Relaxed point defects in ErMg8 (P3m1)

Each is one defect in a periodic cell, named by the atoms that it adds and removes. Nearby atoms may have rearranged, and its site needn't be the most stable one. Unless it was free, the lattice is the bulk crystal's, which may come from another functional.

One interstitial H atom (Er4HMg32), relaxed in r2SCAN with the lattice free:
37
Lattice="4.8853 8.4616 0 4.8853 -8.4616 0 0 0 -10.3625" pbc="T T T"
Mg 4.887 -2.821 -10.249
H 0.002 0 -8.534
Mg 3.318 1.914 -7.766
Mg 6.457 1.914 -7.766
Mg 4.887 4.632 -7.766
Er 4.887 -6.555 -7.73
Mg 3.205 -3.792 -7.746
Mg 6.57 -3.792 -7.746
Er 1.654 -0.954 -7.73
Er 8.121 -0.954 -7.73
Mg 4.887 -0.878 -7.746
Mg 4.887 -2.821 -5.269
Mg 3.286 0.044 -5.167
Mg 6.489 0.044 -5.167
Mg 1.682 2.821 -5.167
Mg 8.093 2.821 -5.167
Mg 3.284 5.595 -5.167
Mg 6.491 5.595 -5.167
Mg 0.002 0 -5.091
Mg 4.887 2.82 -5.063
Mg 4.887 -6.473 -2.699
Mg 1.725 -0.995 -2.699
Mg 8.05 -0.995 -2.699
Mg 3.278 -3.75 -2.609
Mg 6.497 -3.75 -2.609
Mg 4.887 -0.962 -2.609
Mg 3.207 1.85 -2.56
Mg 6.568 1.85 -2.56
Mg 4.887 4.761 -2.56
Er 0.002 0 -0.235
Mg 4.887 2.82 -0.067
Mg 3.262 -5.604 -0.031
Mg 6.513 -5.604 -0.031
Mg 1.665 -2.838 -0.031
Mg 8.11 -2.838 -0.031
Mg 3.291 -0.022 -0.031
Mg 6.484 -0.022 -0.031
